Relaxed structures from a DFT study of these cases:
- a 2-atom Rh cluster on Pt(111)
- a single Rh adatom on Pt(111)
- a 3-atom Rh cluster on Pt(111)
- a 4-atom Rh cluster on Pt(111)
- a 5-atom Rh cluster on Pt(111)
- a 6-atom Rh cluster on Pt(111)

They can include metastable forms and reference structures, such as a clean host or a free molecule. Learned potentials proposed many of the starting structures, and made any amorphous part.

A slab (Pt64Rh3, net moment 1.1 μB), relaxed in PBEsol with the first 32 atoms held:
67
Lattice="11.0829 0 0 5.5415 9.5981 0 0 0 25.2529" pbc="T T F"
Pt 1.386 0.799 1.996
Pt 4.156 0.799 1.996
Pt 6.927 0.799 1.996
Pt 9.698 0.799 1.996
Pt 2.771 3.199 1.996
Pt 5.542 3.199 1.996
Pt 8.312 3.199 1.996
Pt 11.083 3.199 1.996
Pt 4.156 5.599 1.996
Pt 6.927 5.599 1.996
Pt 9.698 5.599 1.996
Pt 12.469 5.599 1.996
Pt 5.542 7.998 1.996
Pt 8.312 7.998 1.996
Pt 11.083 7.998 1.996
Pt 13.853 7.998 1.996
Pt 2.771 1.6 4.258
Pt 5.542 1.6 4.258
Pt 8.312 1.6 4.258
Pt 11.083 1.6 4.258
Pt 4.156 4 4.258
Pt 6.927 4 4.258
Pt 9.698 4 4.258
Pt 12.469 4 4.258
Pt 5.542 6.399 4.258
Pt 8.312 6.399 4.258
Pt 11.083 6.399 4.258
Pt 13.853 6.399 4.258
Pt 6.927 8.799 4.258
Pt 9.698 8.799 4.258
Pt 12.469 8.799 4.258
Pt 15.239 8.799 4.258
Pt 2.754 0.004 6.493
Pt 5.525 0.01 6.505
Pt 8.307 0.01 6.527
Pt 11.073 0.01 6.507
Pt 4.144 2.413 6.493
Pt 6.916 2.404 6.504
Pt 9.695 2.399 6.514
Pt 12.462 2.404 6.499
Pt 5.548 4.802 6.479
Pt 8.318 4.796 6.492
Pt 11.082 4.803 6.514
Pt 13.84 4.803 6.507
Pt 4.157 7.199 6.481
Pt 6.928 7.192 6.479
Pt 9.689 7.207 6.504
Pt 12.458 7.199 6.527
Pt 13.967 7.934 8.709
Pt 1.377 0.818 8.787
Pt 4.086 0.841 8.777
Pt 9.736 0.849 8.833
Pt 6.81 0.895 8.772
Pt 2.751 3.198 8.787
Pt 5.506 3.243 8.777
Pt 8.298 3.219 8.782
Pt 11.068 3.209 8.792
Pt 12.445 5.542 8.834
Pt 4.18 5.561 8.754
Pt 6.925 5.6 8.77
Pt 9.674 5.603 8.782
Pt 5.587 7.998 8.754
Pt 8.257 8.009 8.777
Pt 10.943 8.053 8.772
Rh 12.393 7.36 10.655
Rh 13.678 9.583 10.655
Rh 13.153 8.404 12.596

A slab (Pt64Rh4, net moment 15.7 μB), relaxed in r2SCAN+rVV10 with the first 32 atoms held:
68
Lattice="11.1036 0 0 5.5518 9.616 0 0 0 25.3" pbc="T T F"
Pt 1.388 0.801 2
Pt 4.164 0.801 2
Pt 6.94 0.801 2
Pt 9.716 0.801 2
Pt 2.776 3.205 2
Pt 5.552 3.205 2
Pt 8.328 3.205 2
Pt 11.104 3.205 2
Pt 4.164 5.609 2
Pt 6.94 5.609 2
Pt 9.716 5.609 2
Pt 12.492 5.609 2
Pt 5.552 8.013 2
Pt 8.328 8.013 2
Pt 11.104 8.013 2
Pt 13.879 8.013 2
Pt 2.776 1.603 4.266
Pt 5.552 1.603 4.266
Pt 8.328 1.603 4.266
Pt 11.104 1.603 4.266
Pt 4.164 4.007 4.266
Pt 6.94 4.007 4.266
Pt 9.716 4.007 4.266
Pt 12.492 4.007 4.266
Pt 5.552 6.411 4.266
Pt 8.328 6.411 4.266
Pt 11.104 6.411 4.266
Pt 13.879 6.411 4.266
Pt 6.94 8.815 4.266
Pt 9.716 8.815 4.266
Pt 12.492 8.815 4.266
Pt 15.267 8.815 4.266
Pt 2.772 0.002 6.523
Pt 5.551 0.013 6.509
Pt 8.326 0.005 6.524
Pt 4.159 2.41 6.521
Pt 6.941 2.408 6.524
Pt 9.719 2.409 6.512
Pt 12.483 2.409 6.511
Pt 5.55 4.783 6.516
Pt 8.339 4.815 6.525
Pt 11.1 4.824 6.533
Pt 13.862 4.818 6.524
Pt 6.937 7.207 6.517
Pt 9.698 7.21 6.507
Pt 12.505 7.212 6.507
Pt 15.264 7.209 6.518
Pt 5.549 9.608 6.5
Pt 11.106 8.009 8.633
Pt 1.344 0.82 8.807
Pt 4.055 0.85 8.777
Pt 7.059 0.848 8.786
Pt 9.773 0.82 8.808
Pt 2.771 3.227 8.806
Pt 8.348 3.221 8.811
Pt 11.112 3.234 8.817
Pt 4.201 5.6 8.811
Pt 6.915 5.598 8.815
Pt 5.555 8.015 8.817
Pt 8.235 7.985 8.842
Pt 13.976 7.988 8.845
Pt 5.559 3.232 8.884
Pt 9.647 5.578 8.859
Pt 12.571 5.583 8.858
Rh 5.55 1.38 10.815
Rh 11.104 6.528 10.796
Rh 9.81 8.738 10.788
Rh 12.396 8.734 10.795

A slab (Pt64Rh4, net moment 10.3 μB), relaxed in r2SCAN+rVV10 with the first 32 atoms held:
68
Lattice="11.1036 0 0 5.5518 9.616 0 0 0 25.3" pbc="T T F"
Pt 1.388 0.801 2
Pt 4.164 0.801 2
Pt 6.94 0.801 2
Pt 9.716 0.801 2
Pt 2.776 3.205 2
Pt 5.552 3.205 2
Pt 8.328 3.205 2
Pt 11.104 3.205 2
Pt 4.164 5.609 2
Pt 6.94 5.609 2
Pt 9.716 5.609 2
Pt 12.492 5.609 2
Pt 5.552 8.013 2
Pt 8.328 8.013 2
Pt 11.104 8.013 2
Pt 13.879 8.013 2
Pt 2.776 1.603 4.266
Pt 5.552 1.603 4.266
Pt 8.328 1.603 4.266
Pt 11.104 1.603 4.266
Pt 4.164 4.007 4.266
Pt 6.94 4.007 4.266
Pt 9.716 4.007 4.266
Pt 12.492 4.007 4.266
Pt 5.552 6.411 4.266
Pt 8.328 6.411 4.266
Pt 11.104 6.411 4.266
Pt 13.879 6.411 4.266
Pt 6.94 8.815 4.266
Pt 9.716 8.815 4.266
Pt 12.492 8.815 4.266
Pt 15.267 8.815 4.266
Pt 2.778 0.007 6.526
Pt 5.545 0.007 6.517
Pt 8.328 0.009 6.515
Pt 11.099 0.009 6.528
Pt 4.162 2.404 6.526
Pt 6.939 2.402 6.505
Pt 9.718 2.409 6.534
Pt 12.484 2.411 6.532
Pt 5.548 4.812 6.513
Pt 8.325 4.813 6.513
Pt 11.103 4.809 6.534
Pt 13.873 4.812 6.528
Pt 6.937 7.218 6.513
Pt 9.72 7.218 6.505
Pt 12.487 7.212 6.515
Pt 15.259 7.22 6.506
Pt 1.395 0.71 8.764
Pt 6.923 0.801 8.816
Pt 2.859 3.248 8.764
Pt 5.581 3.217 8.808
Pt 8.273 3.217 8.809
Pt 10.991 3.272 8.802
Pt 4.173 5.645 8.809
Pt 6.924 5.619 8.81
Pt 9.677 5.652 8.809
Pt 5.526 7.99 8.808
Pt 8.332 7.983 8.808
Pt 11.097 8.029 8.816
Pt 13.86 8.026 8.81
Pt 4.207 0.777 8.87
Pt 9.643 0.774 8.854
Pt 12.48 5.687 8.855
Rh 11.173 1.594 10.805
Rh 2.665 1.67 10.834
Rh 12.533 3.954 10.804
Rh 12.264 2.535 12.792

A slab (Pt64Rh4, net moment 14 μB), relaxed in r2SCAN+rVV10 with the first 32 atoms held:
68
Lattice="11.1036 0 0 5.5518 9.616 0 0 0 25.3" pbc="T T F"
Pt 1.388 0.801 2
Pt 4.164 0.801 2
Pt 6.94 0.801 2
Pt 9.716 0.801 2
Pt 2.776 3.205 2
Pt 5.552 3.205 2
Pt 8.328 3.205 2
Pt 11.104 3.205 2
Pt 4.164 5.609 2
Pt 6.94 5.609 2
Pt 9.716 5.609 2
Pt 12.492 5.609 2
Pt 5.552 8.013 2
Pt 8.328 8.013 2
Pt 11.104 8.013 2
Pt 13.879 8.013 2
Pt 2.776 1.603 4.266
Pt 5.552 1.603 4.266
Pt 8.328 1.603 4.266
Pt 11.104 1.603 4.266
Pt 4.164 4.007 4.266
Pt 6.94 4.007 4.266
Pt 9.716 4.007 4.266
Pt 12.492 4.007 4.266
Pt 5.552 6.411 4.266
Pt 8.328 6.411 4.266
Pt 11.104 6.411 4.266
Pt 13.879 6.411 4.266
Pt 6.94 8.815 4.266
Pt 9.716 8.815 4.266
Pt 12.492 8.815 4.266
Pt 15.267 8.815 4.266
Pt 2.768 0 6.519
Pt 5.552 0.001 6.492
Pt 8.336 0 6.52
Pt 11.103 0.005 6.534
Pt 1.398 2.399 6.514
Pt 4.16 2.412 6.519
Pt 6.943 2.412 6.519
Pt 9.706 2.399 6.514
Pt 5.552 4.812 6.516
Pt 8.331 4.806 6.534
Pt 11.104 4.819 6.514
Pt 13.876 4.807 6.534
Pt 4.167 7.211 6.515
Pt 6.937 7.211 6.515
Pt 9.711 7.206 6.519
Pt 12.496 7.206 6.52
Pt 11.104 3.206 8.662
Pt 1.456 0.75 8.844
Pt 4.19 0.786 8.804
Pt 6.911 0.786 8.804
Pt 9.646 0.751 8.845
Pt 2.853 3.173 8.845
Pt 5.551 3.206 8.81
Pt 8.248 3.171 8.845
Pt 4.172 5.615 8.817
Pt 6.931 5.614 8.817
Pt 9.705 5.695 8.844
Pt 12.502 5.693 8.845
Pt 5.551 8.005 8.817
Pt 8.326 8.013 8.81
Pt 11.103 8.045 8.804
Pt 13.879 8.013 8.81
Rh 11.103 1.649 10.777
Rh 9.755 3.983 10.777
Rh 12.448 3.982 10.78
Rh 11.098 3.203 12.686

A slab (Pt64Rh4, net moment 7.1 μB), relaxed in RPBE with the first 32 atoms held:
68
Lattice="11.2939 0 0 5.6469 9.7808 0 0 0 25.7336" pbc="T T F"
Pt 1.412 0.815 2.034
Pt 4.235 0.815 2.034
Pt 7.059 0.815 2.034
Pt 9.883 0.815 2.034
Pt 2.824 3.26 2.034
Pt 5.647 3.26 2.034
Pt 8.471 3.26 2.034
Pt 11.294 3.26 2.034
Pt 4.235 5.705 2.034
Pt 7.059 5.705 2.034
Pt 9.883 5.705 2.034
Pt 12.706 5.705 2.034
Pt 5.647 8.15 2.034
Pt 8.471 8.15 2.034
Pt 11.294 8.15 2.034
Pt 14.117 8.15 2.034
Pt 2.824 1.631 4.339
Pt 5.647 1.631 4.339
Pt 8.471 1.631 4.339
Pt 11.294 1.631 4.339
Pt 4.235 4.076 4.339
Pt 7.059 4.076 4.339
Pt 9.883 4.076 4.339
Pt 12.706 4.076 4.339
Pt 5.647 6.521 4.339
Pt 8.471 6.521 4.339
Pt 11.294 6.521 4.339
Pt 14.117 6.521 4.339
Pt 7.059 8.966 4.339
Pt 9.883 8.966 4.339
Pt 12.706 8.966 4.339
Pt 15.529 8.966 4.339
Pt 2.831 0.009 6.641
Pt 5.649 0.017 6.633
Pt 8.468 0.008 6.641
Pt 4.239 2.455 6.636
Pt 7.059 2.455 6.636
Pt 9.889 2.455 6.62
Pt 12.704 2.454 6.62
Pt 5.649 4.873 6.63
Pt 8.486 4.905 6.634
Pt 11.297 4.907 6.645
Pt 14.107 4.904 6.634
Pt 7.065 7.337 6.627
Pt 9.874 7.338 6.626
Pt 12.718 7.338 6.627
Pt 15.528 7.336 6.627
Pt 5.649 9.777 6.605
Pt 11.296 8.146 8.791
Pt 1.356 0.826 8.947
Pt 9.94 0.827 8.947
Pt 4.105 0.87 8.938
Pt 7.193 0.871 8.937
Pt 2.806 3.281 8.951
Pt 5.648 3.301 9.042
Pt 8.488 3.284 8.95
Pt 11.294 3.278 8.962
Pt 4.264 5.695 8.963
Pt 7.032 5.696 8.963
Pt 9.816 5.666 9.017
Pt 12.775 5.664 9.017
Pt 5.649 8.145 8.958
Pt 8.376 8.115 9.005
Pt 14.218 8.114 9.005
Rh 5.651 1.396 10.983
Rh 11.297 6.653 10.982
Rh 9.991 8.9 10.972
Rh 12.602 8.899 10.971

A slab (Pt64Rh4, net moment 5.1 μB), relaxed in PBEsol with the first 32 atoms held:
68
Lattice="11.0829 0 0 5.5415 9.5981 0 0 0 25.2529" pbc="T T F"
Pt 1.386 0.799 1.996
Pt 4.156 0.799 1.996
Pt 6.927 0.799 1.996
Pt 9.698 0.799 1.996
Pt 2.771 3.199 1.996
Pt 5.542 3.199 1.996
Pt 8.312 3.199 1.996
Pt 11.083 3.199 1.996
Pt 4.156 5.599 1.996
Pt 6.927 5.599 1.996
Pt 9.698 5.599 1.996
Pt 12.469 5.599 1.996
Pt 5.542 7.998 1.996
Pt 8.312 7.998 1.996
Pt 11.083 7.998 1.996
Pt 13.853 7.998 1.996
Pt 2.771 1.6 4.258
Pt 5.542 1.6 4.258
Pt 8.312 1.6 4.258
Pt 11.083 1.6 4.258
Pt 4.156 4 4.258
Pt 6.927 4 4.258
Pt 9.698 4 4.258
Pt 12.469 4 4.258
Pt 5.542 6.399 4.258
Pt 8.312 6.399 4.258
Pt 11.083 6.399 4.258
Pt 13.853 6.399 4.258
Pt 6.927 8.799 4.258
Pt 9.698 8.799 4.258
Pt 12.469 8.799 4.258
Pt 15.239 8.799 4.258
Pt 2.769 0.004 6.514
Pt 5.541 0.019 6.503
Pt 8.313 0.004 6.514
Pt 4.157 2.412 6.512
Pt 6.926 2.412 6.512
Pt 9.702 2.405 6.501
Pt 12.464 2.405 6.501
Pt 5.541 4.784 6.509
Pt 8.322 4.807 6.511
Pt 11.083 4.81 6.523
Pt 13.843 4.807 6.511
Pt 4.155 7.196 6.506
Pt 6.928 7.196 6.506
Pt 9.683 7.196 6.5
Pt 12.483 7.196 6.501
Pt 5.541 9.593 6.487
Pt 11.082 7.994 8.612
Pt 1.33 0.806 8.783
Pt 4.023 0.847 8.754
Pt 7.058 0.847 8.753
Pt 9.752 0.806 8.783
Pt 2.753 3.216 8.784
Pt 8.329 3.216 8.784
Pt 11.082 3.212 8.796
Pt 4.18 5.588 8.794
Pt 6.902 5.588 8.794
Pt 9.635 5.559 8.84
Pt 12.53 5.559 8.84
Pt 5.541 7.99 8.79
Pt 8.22 7.96 8.837
Pt 13.945 7.96 8.837
Pt 5.541 3.238 8.87
Rh 5.541 1.379 10.736
Rh 9.816 8.745 10.746
Rh 12.35 8.745 10.746
Rh 11.084 6.536 10.756

A slab (Pt64Rh4, net moment 1.8 μB), relaxed in RPBE with the first 32 atoms held:
68
Lattice="11.2939 0 0 5.6469 9.7808 0 0 0 25.7336" pbc="T T F"
Pt 1.412 0.815 2.034
Pt 4.235 0.815 2.034
Pt 7.059 0.815 2.034
Pt 9.883 0.815 2.034
Pt 2.824 3.26 2.034
Pt 5.647 3.26 2.034
Pt 8.471 3.26 2.034
Pt 11.294 3.26 2.034
Pt 4.235 5.705 2.034
Pt 7.059 5.705 2.034
Pt 9.883 5.705 2.034
Pt 12.706 5.705 2.034
Pt 5.647 8.15 2.034
Pt 8.471 8.15 2.034
Pt 11.294 8.15 2.034
Pt 14.117 8.15 2.034
Pt 2.824 1.631 4.339
Pt 5.647 1.631 4.339
Pt 8.471 1.631 4.339
Pt 11.294 1.631 4.339
Pt 4.235 4.076 4.339
Pt 7.059 4.076 4.339
Pt 9.883 4.076 4.339
Pt 12.706 4.076 4.339
Pt 5.647 6.521 4.339
Pt 8.471 6.521 4.339
Pt 11.294 6.521 4.339
Pt 14.117 6.521 4.339
Pt 7.059 8.966 4.339
Pt 9.883 8.966 4.339
Pt 12.706 8.966 4.339
Pt 15.529 8.966 4.339
Pt 2.827 0.005 6.638
Pt 5.641 0.005 6.632
Pt 8.476 0.005 6.633
Pt 11.29 0.005 6.638
Pt 1.411 2.446 6.632
Pt 4.233 2.441 6.638
Pt 7.058 2.436 6.611
Pt 9.884 2.442 6.638
Pt 5.646 4.891 6.618
Pt 8.471 4.891 6.618
Pt 11.298 4.892 6.638
Pt 14.112 4.892 6.638
Pt 7.058 7.338 6.618
Pt 9.891 7.342 6.611
Pt 12.705 7.329 6.633
Pt 15.519 7.342 6.611
Pt 1.412 0.689 8.887
Pt 2.933 3.324 8.888
Pt 5.696 3.266 8.949
Pt 8.42 3.266 8.948
Pt 11.184 3.325 8.89
Pt 4.262 5.747 8.949
Pt 9.853 5.748 8.949
Pt 5.625 8.107 8.949
Pt 8.491 8.107 8.949
Pt 4.291 0.784 9.042
Pt 7.058 0.806 8.966
Pt 9.825 0.784 9.042
Pt 7.057 5.707 8.952
Pt 12.704 5.771 9.043
Pt 11.302 8.158 8.965
Pt 14.107 8.157 8.965
Rh 2.706 1.698 10.965
Rh 11.408 1.699 10.966
Rh 12.704 3.942 10.967
Rh 1.415 2.441 12.96

A slab (Pt64Rh4, net moment 1.1 μB), relaxed in PBEsol with the first 32 atoms held:
68
Lattice="11.0829 0 0 5.5415 9.5981 0 0 0 25.2529" pbc="T T F"
Pt 1.386 0.799 1.996
Pt 4.156 0.799 1.996
Pt 6.927 0.799 1.996
Pt 9.698 0.799 1.996
Pt 2.771 3.199 1.996
Pt 5.542 3.199 1.996
Pt 8.312 3.199 1.996
Pt 11.083 3.199 1.996
Pt 4.156 5.599 1.996
Pt 6.927 5.599 1.996
Pt 9.698 5.599 1.996
Pt 12.469 5.599 1.996
Pt 5.542 7.998 1.996
Pt 8.312 7.998 1.996
Pt 11.083 7.998 1.996
Pt 13.853 7.998 1.996
Pt 2.771 1.6 4.258
Pt 5.542 1.6 4.258
Pt 8.312 1.6 4.258
Pt 11.083 1.6 4.258
Pt 4.156 4 4.258
Pt 6.927 4 4.258
Pt 9.698 4 4.258
Pt 12.469 4 4.258
Pt 5.542 6.399 4.258
Pt 8.312 6.399 4.258
Pt 11.083 6.399 4.258
Pt 13.853 6.399 4.258
Pt 6.927 8.799 4.258
Pt 9.698 8.799 4.258
Pt 12.469 8.799 4.258
Pt 15.239 8.799 4.258
Pt 2.778 0.001 6.513
Pt 5.537 0.003 6.511
Pt 8.317 0.003 6.511
Pt 11.076 0.001 6.512
Pt 1.386 2.4 6.505
Pt 4.159 2.393 6.513
Pt 6.927 2.392 6.492
Pt 9.695 2.393 6.512
Pt 5.541 4.799 6.498
Pt 8.313 4.799 6.498
Pt 11.088 4.806 6.512
Pt 13.85 4.805 6.512
Pt 6.927 7.2 6.498
Pt 9.705 7.203 6.492
Pt 12.469 7.194 6.511
Pt 15.232 7.203 6.492
Pt 1.385 0.681 8.709
Pt 2.874 3.26 8.708
Pt 10.981 3.259 8.707
Pt 6.927 0.791 8.794
Pt 5.586 3.203 8.783
Pt 8.268 3.204 8.782
Pt 4.182 5.636 8.782
Pt 6.927 5.599 8.782
Pt 9.672 5.635 8.782
Pt 5.524 7.959 8.782
Pt 8.332 7.959 8.783
Pt 11.091 8.003 8.794
Pt 13.847 8.003 8.795
Pt 4.209 0.77 8.873
Pt 9.645 0.77 8.872
Pt 12.469 5.661 8.872
Rh 2.654 1.668 10.746
Rh 11.198 1.668 10.745
Rh 12.468 3.867 10.745
Rh 12.461 2.405 12.697

A slab (Pt64Rh5, net moment 16.2 μB), relaxed in r2SCAN+rVV10 with the first 32 atoms held:
69
Lattice="11.1036 0 0 5.5518 9.616 0 0 0 25.3" pbc="T T F"
Pt 1.388 0.801 2
Pt 4.164 0.801 2
Pt 6.94 0.801 2
Pt 9.716 0.801 2
Pt 2.776 3.205 2
Pt 5.552 3.205 2
Pt 8.328 3.205 2
Pt 11.104 3.205 2
Pt 4.164 5.609 2
Pt 6.94 5.609 2
Pt 9.716 5.609 2
Pt 12.492 5.609 2
Pt 5.552 8.013 2
Pt 8.328 8.013 2
Pt 11.104 8.013 2
Pt 13.879 8.013 2
Pt 2.776 1.603 4.266
Pt 5.552 1.603 4.266
Pt 8.328 1.603 4.266
Pt 11.104 1.603 4.266
Pt 4.164 4.007 4.266
Pt 6.94 4.007 4.266
Pt 9.716 4.007 4.266
Pt 12.492 4.007 4.266
Pt 5.552 6.411 4.266
Pt 8.328 6.411 4.266
Pt 11.104 6.411 4.266
Pt 13.879 6.411 4.266
Pt 6.94 8.815 4.266
Pt 9.716 8.815 4.266
Pt 12.492 8.815 4.266
Pt 15.267 8.815 4.266
Pt 2.773 0.002 6.53
Pt 5.549 0.005 6.533
Pt 8.325 0.009 6.527
Pt 4.151 2.4 6.515
Pt 6.953 2.396 6.514
Pt 9.706 2.402 6.527
Pt 12.481 2.393 6.523
Pt 5.549 4.821 6.515
Pt 8.322 4.808 6.533
Pt 11.1 4.801 6.506
Pt 13.877 4.809 6.527
Pt 6.937 7.213 6.53
Pt 9.717 7.211 6.518
Pt 12.495 7.219 6.506
Pt 15.271 7.227 6.523
Pt 5.568 9.606 6.551
Pt 5.563 3.198 8.651
Pt 4.176 0.693 8.794
Pt 9.733 0.79 8.836
Pt 11.081 3.2 8.826
Pt 2.668 3.25 8.789
Pt 9.748 5.604 8.821
Pt 12.434 5.641 8.812
Pt 4.071 5.679 8.79
Pt 7.039 5.652 8.795
Pt 8.335 8.008 8.818
Pt 11.123 7.985 8.821
Pt 13.871 8.033 8.826
Pt 1.353 0.784 8.903
Pt 7.009 0.754 8.875
Pt 8.402 3.166 8.874
Pt 5.547 8.05 8.903
Rh 2.93 1.677 10.834
Rh 5.524 1.723 10.831
Rh 4.253 3.954 10.812
Rh 6.82 3.968 10.831
Rh 5.564 6.238 10.835

A slab (Pt64Rh5, net moment 13.7 μB), relaxed in r2SCAN+rVV10 with the first 32 atoms held:
69
Lattice="11.1036 0 0 5.5518 9.616 0 0 0 25.3" pbc="T T F"
Pt 1.388 0.801 2
Pt 4.164 0.801 2
Pt 6.94 0.801 2
Pt 9.716 0.801 2
Pt 2.776 3.205 2
Pt 5.552 3.205 2
Pt 8.328 3.205 2
Pt 11.104 3.205 2
Pt 4.164 5.609 2
Pt 6.94 5.609 2
Pt 9.716 5.609 2
Pt 12.492 5.609 2
Pt 5.552 8.013 2
Pt 8.328 8.013 2
Pt 11.104 8.013 2
Pt 13.879 8.013 2
Pt 2.776 1.603 4.266
Pt 5.552 1.603 4.266
Pt 8.328 1.603 4.266
Pt 11.104 1.603 4.266
Pt 4.164 4.007 4.266
Pt 6.94 4.007 4.266
Pt 9.716 4.007 4.266
Pt 12.492 4.007 4.266
Pt 5.552 6.411 4.266
Pt 8.328 6.411 4.266
Pt 11.104 6.411 4.266
Pt 13.879 6.411 4.266
Pt 6.94 8.815 4.266
Pt 9.716 8.815 4.266
Pt 12.492 8.815 4.266
Pt 15.267 8.815 4.266
Pt 0.001 -0.001 6.539
Pt 2.762 0 6.531
Pt 1.393 2.389 6.511
Pt 4.167 2.397 6.529
Pt 6.935 2.409 6.527
Pt 9.671 2.393 6.495
Pt 2.79 4.804 6.512
Pt 5.541 4.812 6.532
Pt 8.313 4.808 6.546
Pt 11.077 4.815 6.486
Pt 4.162 7.204 6.538
Pt 6.933 7.209 6.522
Pt 9.703 7.215 6.548
Pt 12.475 7.246 6.498
Pt 11.093 9.611 6.525
Pt 13.876 9.613 6.512
Pt 11.067 3.148 8.634
Pt 12.512 5.647 8.632
Pt 4.167 0.769 8.823
Pt 6.923 0.794 8.814
Pt 9.683 0.766 8.822
Pt 2.841 3.149 8.829
Pt 5.564 3.189 8.827
Pt 6.89 5.61 8.834
Pt 9.619 5.645 8.829
Pt 5.529 8.008 8.831
Pt 8.284 8.027 8.831
Pt 13.881 8.033 8.823
Pt 1.378 0.751 8.907
Pt 8.269 3.179 8.901
Pt 4.189 5.614 8.908
Pt 11.08 8.049 8.897
Rh 12.249 2.664 10.842
Rh 9.993 3.947 10.829
Rh 13.519 4.865 10.841
Rh 11.279 6.174 10.828
Rh 11.748 4.425 12.623

A slab (Pt64Rh5, net moment 7.5 μB), relaxed in RPBE with the first 32 atoms held:
69
Lattice="11.2939 0 0 5.6469 9.7808 0 0 0 25.7336" pbc="T T F"
Pt 1.412 0.815 2.034
Pt 4.235 0.815 2.034
Pt 7.059 0.815 2.034
Pt 9.883 0.815 2.034
Pt 2.824 3.26 2.034
Pt 5.647 3.26 2.034
Pt 8.471 3.26 2.034
Pt 11.294 3.26 2.034
Pt 4.235 5.705 2.034
Pt 7.059 5.705 2.034
Pt 9.883 5.705 2.034
Pt 12.706 5.705 2.034
Pt 5.647 8.15 2.034
Pt 8.471 8.15 2.034
Pt 11.294 8.15 2.034
Pt 14.117 8.15 2.034
Pt 2.824 1.631 4.339
Pt 5.647 1.631 4.339
Pt 8.471 1.631 4.339
Pt 11.294 1.631 4.339
Pt 4.235 4.076 4.339
Pt 7.059 4.076 4.339
Pt 9.883 4.076 4.339
Pt 12.706 4.076 4.339
Pt 5.647 6.521 4.339
Pt 8.471 6.521 4.339
Pt 11.294 6.521 4.339
Pt 14.117 6.521 4.339
Pt 7.059 8.966 4.339
Pt 9.883 8.966 4.339
Pt 12.706 8.966 4.339
Pt 15.529 8.966 4.339
Pt 2.819 0.004 6.638
Pt 5.641 0.008 6.644
Pt 8.467 0.011 6.633
Pt 4.223 2.441 6.624
Pt 7.071 2.439 6.625
Pt 9.871 2.443 6.633
Pt 12.694 2.431 6.629
Pt 2.824 4.891 6.643
Pt 5.644 4.904 6.624
Pt 8.461 4.892 6.644
Pt 11.289 4.883 6.607
Pt 7.053 7.338 6.638
Pt 9.882 7.336 6.62
Pt 12.71 7.344 6.607
Pt 15.536 7.354 6.629
Pt 5.663 9.772 6.662
Pt 5.654 3.256 8.783
Pt 4.258 0.695 8.942
Pt 2.703 3.315 8.931
Pt 7.174 5.746 8.941
Pt 12.638 5.745 8.944
Pt 4.128 5.783 8.931
Pt 8.48 8.145 8.95
Pt 7.138 0.765 9.027
Pt 9.902 0.804 8.98
Pt 8.554 3.217 9.027
Pt 11.269 3.258 8.96
Pt 9.921 5.702 8.956
Pt 11.317 8.119 8.956
Pt 14.107 8.174 8.96
Pt 1.373 0.797 9.058
Pt 5.643 8.193 9.058
Rh 3.009 1.735 10.99
Rh 5.628 1.759 10.994
Rh 4.33 4.021 10.976
Rh 6.938 4.027 10.994
Rh 5.649 6.307 10.991

A slab (Pt64Rh5, net moment 3.3 μB), relaxed in PBEsol with the first 32 atoms held:
69
Lattice="11.0829 0 0 5.5415 9.5981 0 0 0 25.2529" pbc="T T F"
Pt 1.386 0.799 1.996
Pt 4.156 0.799 1.996
Pt 6.927 0.799 1.996
Pt 9.698 0.799 1.996
Pt 2.771 3.199 1.996
Pt 5.542 3.199 1.996
Pt 8.312 3.199 1.996
Pt 11.083 3.199 1.996
Pt 4.156 5.599 1.996
Pt 6.927 5.599 1.996
Pt 9.698 5.599 1.996
Pt 12.469 5.599 1.996
Pt 5.542 7.998 1.996
Pt 8.312 7.998 1.996
Pt 11.083 7.998 1.996
Pt 13.853 7.998 1.996
Pt 2.771 1.6 4.258
Pt 5.542 1.6 4.258
Pt 8.312 1.6 4.258
Pt 11.083 1.6 4.258
Pt 4.156 4 4.258
Pt 6.927 4 4.258
Pt 9.698 4 4.258
Pt 12.469 4 4.258
Pt 5.542 6.399 4.258
Pt 8.312 6.399 4.258
Pt 11.083 6.399 4.258
Pt 13.853 6.399 4.258
Pt 6.927 8.799 4.258
Pt 9.698 8.799 4.258
Pt 12.469 8.799 4.258
Pt 15.239 8.799 4.258
Pt 2.763 0.002 6.518
Pt 5.54 0.006 6.52
Pt 8.312 0.012 6.512
Pt 4.139 2.394 6.499
Pt 6.941 2.392 6.506
Pt 9.688 2.395 6.512
Pt 12.451 2.382 6.505
Pt 5.539 4.817 6.499
Pt 8.307 4.799 6.52
Pt 11.076 4.793 6.489
Pt 13.845 4.805 6.511
Pt 6.922 7.205 6.518
Pt 9.697 7.2 6.503
Pt 12.471 7.209 6.489
Pt 15.246 7.224 6.505
Pt 5.557 9.59 6.541
Pt 5.544 3.199 8.609
Pt 2.646 3.262 8.741
Pt 4.041 5.678 8.741
Pt 4.187 0.683 8.77
Pt 9.725 0.785 8.813
Pt 11.057 3.196 8.796
Pt 7.044 5.632 8.77
Pt 9.734 5.597 8.792
Pt 12.399 5.64 8.781
Pt 8.321 7.994 8.792
Pt 11.104 7.97 8.792
Pt 13.844 8.024 8.796
Pt 1.357 0.784 8.894
Pt 7.009 0.751 8.858
Pt 8.397 3.154 8.858
Pt 5.542 8.033 8.894
Rh 4.236 3.954 10.73
Rh 2.981 1.738 10.754
Rh 5.546 1.742 10.763
Rh 6.807 3.926 10.763
Rh 5.528 6.149 10.754
